Relaxed structures: P212121 BaGeO3(001) on Pmc21 InGaN2(110) [wurtzite (10-10)]

3 cells of BaGeO3(001) on 2 of InGaN2(110), with [010] along [001]; the film is strained by −2.2% and −4.4% in the plane and +3.4% along its normal. The learned potential PET-MAD placed the film on the substrate, for up to three pairs of terminations. DFT then relaxed up to 6 Å on each side of the interface, with the rest of the substrate held and the rest of the film rigid, and the same atoms of each slab alone.

The interface (18 Ba, 32 Ga, 18 Ge, 32 In, 64 N and 54 O atoms), relaxed in r2SCAN+rVV10:
218
Lattice="5.4497 0 0 0 13.4711 0 0 0 56" pbc="T T F"
N 4.896 2.796 7.525
N 4.645 5.939 7.505
N 4.896 9.532 7.525
N 4.645 12.674 7.505
In 2.856 2.738 7.619
In 2.856 9.474 7.619
Ga 2.87 6.052 7.847
Ga 2.87 12.788 7.847
N 1.915 4.494 8.323
N 1.915 11.23 8.323
In 5.426 0.948 8.354
Ga 5.41 4.426 8.355
In 5.426 7.684 8.354
Ga 5.41 11.161 8.355
N 2.129 0.937 8.511
N 2.129 7.672 8.511
N 4.901 4.467 10.333
N 4.901 11.202 10.333
N 4.674 0.874 10.418
Ga 2.746 0.976 10.441
In 2.733 4.386 10.391
N 4.674 7.609 10.418
Ga 2.746 7.711 10.441
In 2.733 11.122 10.391
In 5.434 2.638 11.328
Ga 5.439 6.076 11.312
N 1.942 6.156 11.258
In 5.434 9.373 11.328
Ga 5.439 12.812 11.312
N 1.942 12.892 11.258
N 2.159 2.582 11.39
N 2.159 9.318 11.39
In 2.726 6.063 13.248
N 4.896 6.12 13.215
In 2.726 12.799 13.248
N 4.896 12.856 13.215
N 4.676 2.545 13.334
Ga 2.732 2.631 13.285
N 4.676 9.281 13.334
Ga 2.732 9.366 13.285
Ga 0.007 1.003 14.215
N 1.951 1.088 14.166
Ga 0.007 7.738 14.215
N 1.951 7.824 14.166
N 2.172 4.249 14.284
In 0.001 4.306 14.252
In 0.001 11.041 14.252
N 2.172 10.984 14.284
In 2.726 0.985 16.149
N 4.896 1.042 16.116
In 2.726 7.72 16.149
N 4.896 7.778 16.116
N 4.676 4.202 16.235
Ga 2.732 4.288 16.186
N 4.676 10.938 16.235
Ga 2.732 11.024 16.186
Ga 0.007 2.66 17.116
N 1.951 2.746 17.067
Ga 0.007 9.396 17.116
N 1.951 9.481 17.067
N 2.172 5.906 17.185
In 0.001 5.963 17.153
N 2.172 12.642 17.185
In 0.001 12.699 17.153
In 2.726 2.642 19.05
N 4.896 2.699 19.017
In 2.726 9.378 19.05
N 4.896 9.435 19.017
Ga 2.732 5.946 19.087
N 4.676 5.86 19.136
N 4.676 12.595 19.136
Ga 2.732 12.681 19.087
Ga 0.007 4.317 20.017
N 1.951 4.403 19.968
Ga 0.007 11.053 20.017
N 1.951 11.139 19.968
N 2.172 0.828 20.087
In 0.001 0.885 20.054
In 0.001 7.621 20.054
N 2.172 7.563 20.087
N 4.896 4.357 21.918
N 4.896 11.092 21.918
N 4.676 0.781 22.037
Ga 2.732 0.867 21.988
In 2.726 4.299 21.951
N 4.676 7.517 22.037
Ga 2.732 7.603 21.988
In 2.726 11.035 21.951
Ga 0.007 5.975 22.918
N 1.951 6.06 22.869
Ga 0.007 12.71 22.918
N 1.951 12.796 22.869
In 0.001 2.542 22.955
N 2.172 2.485 22.988
N 2.172 9.221 22.988
In 0.001 9.278 22.955
N 4.884 6.048 24.814
N 4.889 12.712 24.809
N 4.67 2.445 24.922
Ga 2.725 2.526 24.881
In 2.711 5.979 24.869
Ga 2.725 9.258 24.883
In 2.714 12.683 24.862
N 4.676 9.181 24.97
Ga 0.012 0.869 25.718
N 1.948 0.989 25.753
In 0.002 4.236 25.778
N 1.946 7.738 25.78
N 2.168 4.138 25.856
Ga 0.009 7.637 25.855
N 2.166 10.859 25.864
In 5.442 10.931 25.925
N 4.867 0.921 27.597
In 2.717 0.863 27.774
N 4.664 4.09 27.796
Ga 2.711 4.212 27.794
N 4.899 7.643 27.791
In 2.711 7.689 27.793
Ga 2.686 10.885 27.783
N 4.66 10.861 27.975
Ga 0.162 2.532 28.238
N 1.945 2.652 28.68
In 0.103 5.783 28.749
N 2.207 5.821 28.71
Ga 0.095 9.275 28.705
N 2.165 12.509 28.686
In 0.076 12.688 28.718
N 1.978 9.413 28.801
O 4.839 0.15 30.566
O 4.871 9.164 30.564
O 4.859 4.956 30.659
Ba 3.014 11.297 31.034
Ba 3.029 2.424 31.154
Ba 3.004 6.926 31.171
O 2.046 0.214 31.998
Ge 0.375 4.509 32.022
Ge 0.363 8.93 32.008
Ge 0.367 13.378 31.981
O 2.071 4.715 32.075
O 2.041 9.207 32.13
O 0.163 2.72 32.252
O 0.209 7.156 32.33
O 0.196 11.607 32.293
O 5.137 0.439 33.549
O 5.166 4.924 33.642
O 5.078 9.393 33.579
Ge 5.063 2.218 33.913
Ge 5.038 11.17 33.943
O 3.38 2.487 34.044
Ge 5.061 6.705 33.981
O 3.378 6.971 34.083
O 3.366 11.48 34.066
Ba 2.308 0.187 34.846
Ba 2.315 4.673 34.876
Ba 2.3 9.177 34.875
O 0.638 2.479 35.264
O 0.646 7.002 35.316
O 0.626 11.459 35.279
O 3.442 0.338 37.257
O 3.442 4.828 37.257
O 3.442 9.319 37.257
Ba 5.103 2.605 37.745
Ba 5.103 7.095 37.745
Ba 5.103 11.585 37.745
O 0.741 0.29 38.506
O 0.741 4.781 38.506
O 0.741 9.271 38.506
Ge 2.422 0.595 38.614
Ge 2.422 5.085 38.614
Ge 2.422 9.576 38.614
O 2.518 2.378 38.947
O 2.518 6.868 38.947
O 2.518 11.359 38.947
O 2.988 0.139 40.267
O 2.988 4.629 40.267
O 2.988 9.12 40.267
Ge 3.069 2.848 40.602
Ge 3.069 7.338 40.602
Ge 3.069 11.829 40.602
O 4.756 2.594 40.717
O 4.756 7.084 40.717
O 4.756 11.575 40.717
Ba 0.393 0.388 41.463
Ba 0.393 4.879 41.463
Ba 0.393 9.369 41.463
O 2.05 2.53 41.948
O 2.05 7.021 41.948
O 2.05 11.511 41.948
O 4.799 0.28 43.883
O 4.799 4.77 43.883
O 4.799 9.261 43.883
Ba 3.122 2.447 44.377
Ba 3.122 6.938 44.377
Ba 3.122 11.428 44.377
O 2.045 0.258 45.215
Ge 0.348 4.468 45.246
O 2.045 4.748 45.215
Ge 0.348 8.958 45.246
O 2.045 9.239 45.215
Ge 0.348 13.449 45.246
O 0.239 2.686 45.542
O 0.239 7.176 45.542
O 0.239 11.667 45.542
O 5.21 0.445 46.881
O 5.21 4.936 46.881
O 5.21 9.426 46.881
Ge 5.169 2.24 47.232
Ge 5.169 6.731 47.232
Ge 5.169 11.221 47.232
O 3.483 2.514 47.34
O 3.483 7.004 47.34
O 3.483 11.495 47.34
Ba 2.349 0.205 48.036
Ba 2.349 4.696 48.036
Ba 2.349 9.186 48.036
O 0.842 2.516 48.478
O 0.842 7.006 48.478
O 0.842 11.497 48.478

The strained slab of P212121 BaGeO3(001) alone (18 Ba, 18 Ge and 54 O atoms), relaxed in r2SCAN+rVV10:
90
Lattice="5.4497 0 0 0 13.4711 0 0 0 32" pbc="T T F"
O 4.669 0.25 7.114
O 4.668 4.74 7.114
O 4.669 9.231 7.114
Ba 3.134 2.431 7.579
Ba 3.134 6.922 7.579
Ba 3.134 11.412 7.579
O 2.014 0.245 8.291
O 2.013 4.736 8.29
O 2.014 9.226 8.291
Ge 0.324 4.465 8.376
Ge 0.324 8.956 8.377
Ge 0.324 13.446 8.377
O 0.275 2.669 8.725
O 0.275 7.16 8.725
O 0.275 11.65 8.725
O 5.239 0.419 10.059
O 5.24 4.909 10.059
O 5.239 9.399 10.059
Ge 5.131 2.201 10.358
O 3.434 2.481 10.38
Ge 5.131 6.691 10.358
O 3.434 6.971 10.379
Ge 5.131 11.181 10.358
O 3.435 11.461 10.38
Ba 2.359 0.176 11.224
Ba 2.359 4.666 11.225
Ba 2.359 9.156 11.224
O 0.681 2.502 11.722
O 0.681 6.992 11.722
O 0.681 11.482 11.722
O 3.427 0.318 13.652
O 3.427 4.808 13.652
O 3.427 9.298 13.652
Ba 5.088 2.584 14.14
Ba 5.088 7.075 14.14
Ba 5.088 11.565 14.14
O 0.727 0.27 14.901
O 0.727 4.761 14.901
O 0.727 9.251 14.901
Ge 2.408 0.575 15.009
Ge 2.408 5.065 15.009
Ge 2.408 9.555 15.009
O 2.504 2.358 15.342
O 2.504 6.848 15.342
O 2.504 11.338 15.342
O 2.974 0.119 16.662
O 2.974 4.609 16.662
O 2.974 9.1 16.662
Ge 3.055 2.828 16.997
Ge 3.055 7.318 16.997
Ge 3.055 11.808 16.997
O 4.742 2.574 17.112
O 4.742 7.064 17.112
O 4.742 11.555 17.112
Ba 0.379 0.368 17.858
Ba 0.379 4.859 17.858
Ba 0.379 9.349 17.858
O 2.036 2.51 18.343
O 2.036 7 18.343
O 2.036 11.491 18.343
O 4.785 0.26 20.278
O 4.785 4.75 20.278
O 4.785 9.241 20.278
Ba 3.108 2.427 20.772
Ba 3.108 6.918 20.772
Ba 3.108 11.408 20.772
O 2.031 0.238 21.61
Ge 0.334 4.448 21.641
O 2.031 4.728 21.61
Ge 0.334 8.938 21.641
O 2.031 9.219 21.61
Ge 0.334 13.428 21.641
O 0.225 2.666 21.937
O 0.225 7.156 21.937
O 0.225 11.647 21.937
O 5.195 0.425 23.276
O 5.195 4.915 23.276
O 5.195 9.406 23.276
Ge 5.155 2.22 23.627
Ge 5.155 6.71 23.627
Ge 5.155 11.201 23.627
O 3.469 2.494 23.735
O 3.469 6.984 23.735
O 3.469 11.474 23.735
Ba 2.334 0.185 24.431
Ba 2.334 4.676 24.431
Ba 2.334 9.166 24.431
O 0.828 2.496 24.873
O 0.828 6.986 24.873
O 0.828 11.477 24.873
